Relaxed structures: Fm-3m K2PtCl6(111) on P63/mmc MoSe2(0001)

1 cell of K2PtCl6(111) on 4 of MoSe2(0001), with [01-1] along [11-20]; the film is strained by −3.1% and −3.1% in the plane and +2.3% along its normal. The learned potential PET-MAD placed the film on the substrate, for up to three pairs of terminations. DFT then relaxed up to 6 Å on each side of the interface, with the rest of the substrate held and the rest of the film rigid, and the same atoms of each slab alone.

The interface (24 Cl, 8 K, 16 Mo, 4 Pt and 32 Se atoms), relaxed in r2SCAN+rVV10:
84
Lattice="6.6199 0 0 -3.31 5.733 0 0 0 60.48" pbc="T T F"
Se 1.66 0.955 7.214
Se 4.97 0.955 7.214
Se 0.005 3.822 7.214
Se 3.315 3.822 7.214
Mo 0.003 1.91 8.868
Mo 3.313 1.91 8.868
Mo -1.652 4.777 8.868
Mo 1.658 4.777 8.868
Se 1.657 0.954 10.517
Se 4.967 0.954 10.517
Se 0.002 3.821 10.517
Se 3.312 3.821 10.517
Se 0 1.911 13.802
Se 3.31 1.911 13.802
Se -1.655 4.777 13.802
Se 1.655 4.777 13.802
Mo 1.655 0.956 15.461
Mo 4.965 0.956 15.461
Mo 0 3.822 15.461
Mo 3.31 3.822 15.461
Se 0 1.911 17.121
Se 3.31 1.911 17.121
Se -1.655 4.777 17.121
Se 1.655 4.777 17.121
Se 1.655 0.956 20.365
Se 4.965 0.956 20.365
Se 0 3.822 20.365
Se 3.31 3.822 20.365
Mo 0 1.911 22.024
Mo 3.31 1.911 22.024
Mo -1.655 4.777 22.024
Mo 1.655 4.777 22.024
Se 1.655 0.956 23.683
Se 4.965 0.956 23.683
Se 0 3.822 23.683
Se 3.31 3.822 23.683
Se 0.027 1.877 26.933
Se 3.337 1.873 26.934
Se -1.624 4.746 26.933
Se 1.678 4.746 26.933
Mo 1.679 0.923 28.593
Mo 4.996 0.923 28.593
Mo 0.027 3.783 28.593
Mo 3.337 3.788 28.577
Se 3.338 1.882 30.241
Se -1.632 4.74 30.24
Se 1.686 4.74 30.239
Se 0.028 1.876 30.257
Cl 1.737 0.877 33.439
Cl 5.022 0.856 33.42
Cl 0.051 3.756 33.394
K 3.38 3.724 33.535
Pt 0.07 5.635 34.754
Cl -1.552 4.696 36.13
Cl 1.688 4.67 36.116
K 0.071 1.8 36.223
Cl 3.401 1.757 36.155
K 0.074 5.629 39.01
Cl 1.721 2.71 39.082
Cl -1.537 2.786 39.09
Cl 3.342 5.663 39.082
Pt 0.073 1.807 40.447
Cl 1.682 0.823 41.802
Cl 5.049 0.902 41.815
Cl 0.123 3.686 41.812
K 3.384 3.716 41.886
K 0.074 1.807 44.717
Cl 3.342 1.841 44.789
Cl -1.589 4.621 44.789
Cl 1.773 4.697 44.797
Pt 3.383 3.718 46.154
Cl 4.992 2.734 47.509
Cl 1.739 2.813 47.521
Cl -3.187 5.597 47.519
K 0.074 5.627 47.592
K 3.387 3.717 50.405
Cl 5.03 0.804 50.497
Cl 1.78 0.866 50.509
Cl 0.038 3.761 50.508
Pt 0.082 5.635 51.89
K 0.081 1.806 53.102
Cl 3.421 1.79 53.25
Cl -1.562 4.711 53.244
Cl 1.702 4.653 53.237

The strained slab of Fm-3m K2PtCl6(111) alone (24 Cl, 8 K and 4 Pt atoms), relaxed in r2SCAN+rVV10:
36
Lattice="6.6199 0 0 -3.31 5.733 0 0 0 33.6" pbc="T T F"
Cl 1.746 0.829 6.91
Cl 5.012 0.818 6.87
Cl 0.063 3.726 6.898
K 3.391 3.705 7.054
Pt 0.082 5.617 8.239
Cl 3.414 1.755 9.62
Cl -1.526 4.692 9.642
Cl 1.71 4.679 9.61
K 0.088 1.797 9.71
K 0.083 5.617 12.522
Cl 1.73 2.698 12.595
Cl -1.528 2.775 12.602
Cl 3.352 5.652 12.595
Pt 0.083 1.795 13.96
Cl 1.691 0.812 15.315
Cl 5.058 0.89 15.327
Cl 0.132 3.674 15.325
K 3.393 3.704 15.398
K 0.083 1.795 18.229
Cl 3.352 1.829 18.301
Cl -1.58 4.609 18.301
Cl 1.782 4.686 18.309
Pt 3.393 3.706 19.666
Cl 5.001 2.723 21.021
Cl 1.748 2.801 21.034
Cl -3.178 5.585 21.031
K 0.083 5.615 21.105
K 3.396 3.706 23.917
Cl 5.04 0.792 24.009
Cl 1.79 0.854 24.021
Cl 0.047 3.749 24.021
Pt 0.091 5.623 25.403
K 0.09 1.794 26.614
Cl 1.711 4.641 26.749
Cl 3.431 1.779 26.762
Cl -1.553 4.699 26.757
